Relaxed structures: AlSb/Hg0.1875Zn0.5Mg0.3125S0.1875Te0.8125 on AlSb(110)

Each layer is strained to the substrate's lattice, and an alloy is one quasirandom cell.

Bulk Hg0.1875Zn0.5Mg0.3125S0.1875Te0.8125, strained in its (110) plane (3 Hg, 5 Mg, 3 S, 13 Te and 8 Zn atoms), relaxed in r2SCAN+rVV10:
32
Lattice="8.7186 0 0 0 12.33 0 0 0 8.6796" pbc="T T T"
S 6.369 4.665 0.926
Zn 4.489 6.124 0.9
Te 2.327 4.545 1.034
Hg 8.636 5.976 1.002
Te 2.201 10.872 1.004
S 6.509 10.931 1.019
Zn 4.501 12.246 1.04
Zn 8.56 12.248 1.017
Mg 6.487 9.477 3.012
Te 0.024 1.511 3.144
Hg 6.454 3.21 3.138
Te 4.461 7.587 3.117
Te 4.3 1.402 3.216
Zn 2.21 3 3.17
Te 8.654 7.769 3.177
Mg 2.258 9.214 3.199
Te 2.277 4.451 5.413
Zn 4.385 0.024 5.467
Hg 0.05 6.146 5.46
Te 2.313 10.711 5.548
Te 6.464 10.772 5.46
Mg 0.027 12.321 5.493
Te 6.436 4.629 5.576
Mg 4.311 6.391 5.662
Te 4.402 1.526 7.635
Zn 2.188 2.974 7.616
Te 0.055 7.9 7.641
Te 8.627 1.641 7.708
Zn 2.397 9.14 7.718
Zn 6.463 3.192 7.781
S 4.34 7.727 7.764
Mg 6.322 9.286 7.816

A superlattice of the two layers (32 Al, 6 Hg, 10 Mg, 6 S, 32 Sb, 26 Te and 16 Zn atoms), relaxed in r2SCAN:
128
Lattice="8.7186 0 0 0 12.33 0 0 0 34.7964" pbc="T T T"
Al 4.339 6.307 1.016
Sb 2.213 4.704 1.066
Sb 6.507 4.737 1.06
Sb 2.222 10.838 1.133
Sb 6.538 10.844 1.119
Al 0.012 0.008 1.166
Al 4.385 0.04 1.201
Al 0.016 6.185 1.182
Sb 4.37 7.815 3.237
Sb 0.007 1.669 3.261
Sb 4.369 1.674 3.296
Al 2.196 3.214 3.279
Al 6.537 3.227 3.27
Sb 0.003 7.81 3.299
Al 2.188 9.349 3.324
Al 6.546 9.368 3.315
Al 4.367 6.27 5.429
Al 0.001 0.13 5.454
Al 4.368 0.114 5.464
Sb 2.183 4.735 5.473
Sb 6.548 4.732 5.475
Al 0.004 6.275 5.471
Sb 2.18 10.912 5.481
Sb 6.547 10.905 5.492
Sb 0.001 1.659 7.642
Sb 4.364 1.654 7.641
Sb 0.002 7.83 7.632
Sb 4.364 7.82 7.616
Al 2.185 3.193 7.655
Al 6.539 3.198 7.661
Al 2.185 9.365 7.651
Al 6.54 9.369 7.669
Al 0.001 0.117 9.82
Al 4.36 0.118 9.819
Sb 2.181 4.741 9.831
Sb 6.539 4.741 9.843
Al 0.002 6.277 9.789
Al 4.359 6.283 9.805
Sb 2.182 10.908 9.827
Sb 6.539 10.904 9.857
Sb 0.007 1.663 11.996
Sb 4.35 1.679 11.98
Al 2.176 3.227 12.035
Al 6.54 3.198 12.032
Sb 0.007 7.816 11.953
Sb 4.347 7.817 11.992
Al 6.537 9.341 12.027
Al 2.177 9.374 12.007
Al 4.369 0.137 14.143
Al 8.699 6.268 14.113
Al 8.698 0.132 14.179
Sb 6.526 4.732 14.228
Al 4.372 6.301 14.188
Sb 2.185 10.92 14.186
Sb 6.524 10.91 14.195
Sb 2.182 4.737 14.253
Sb 8.659 7.927 16.181
Al 2.18 3.037 16.349
Al 2.226 9.27 16.293
Sb 4.407 1.59 16.36
Sb 8.637 1.632 16.374
Sb 4.411 7.753 16.427
Al 6.48 9.454 16.433
Al 6.498 3.238 16.46
Hg 8.656 6.125 18.194
Zn 4.491 12.232 18.334
Zn 8.548 12.26 18.333
S 6.44 4.533 18.368
Zn 4.536 5.979 18.376
Te 2.162 10.823 18.424
S 6.519 10.814 18.35
Te 2.285 4.495 18.548
Mg 6.482 9.33 20.382
Te 4.292 1.252 20.625
Te 0.031 1.358 20.575
Zn 2.204 2.855 20.617
Hg 6.468 3.024 20.593
Te 4.45 7.469 20.599
Te 8.658 7.659 20.583
Mg 2.249 9.103 20.606
Te 2.279 4.329 22.848
Te 6.458 10.64 22.839
Hg 0.052 6.03 22.858
Mg 0.018 12.181 22.914
Zn 4.383 12.227 22.89
Te 6.438 4.507 22.99
Te 2.307 10.587 22.964
Mg 4.314 6.262 23.107
Zn 2.186 2.848 25.043
Te 4.402 1.397 25.067
Te 8.626 1.508 25.125
Te 0.04 7.774 25.062
Zn 2.385 9.01 25.13
Zn 6.464 3.068 25.191
S 4.34 7.61 25.193
Mg 6.314 9.177 25.211
S 6.373 4.557 27.01
Zn 4.488 6.01 27.008
Te 2.323 4.427 27.139
Hg 8.643 5.893 27.14
Te 2.199 10.735 27.111
S 6.508 10.799 27.107
Zn 8.564 12.122 27.119
Zn 4.497 12.119 27.159
Mg 6.484 9.365 29.103
Te 0.018 1.385 29.249
Hg 6.452 3.102 29.202
Te 4.457 7.48 29.232
Te 4.304 1.274 29.342
Zn 2.21 2.862 29.257
Te 8.642 7.654 29.347
Mg 2.244 9.094 29.315
Te 2.276 4.333 31.488
Te 6.46 10.674 31.538
Hg 0.055 6.01 31.631
Mg 0.034 12.204 31.595
Zn 4.356 12.238 31.615
Te 6.44 4.491 31.651
Mg 4.296 6.226 31.739
Te 2.297 10.59 31.663
Te 4.36 1.491 33.755
Te 0.007 1.559 33.8
Zn 2.202 3.084 33.824
S 4.264 7.623 33.848
Te 0.094 7.75 33.849
Mg 6.316 9.067 33.802
Zn 6.521 3.06 33.862
Zn 2.366 9.187 33.926
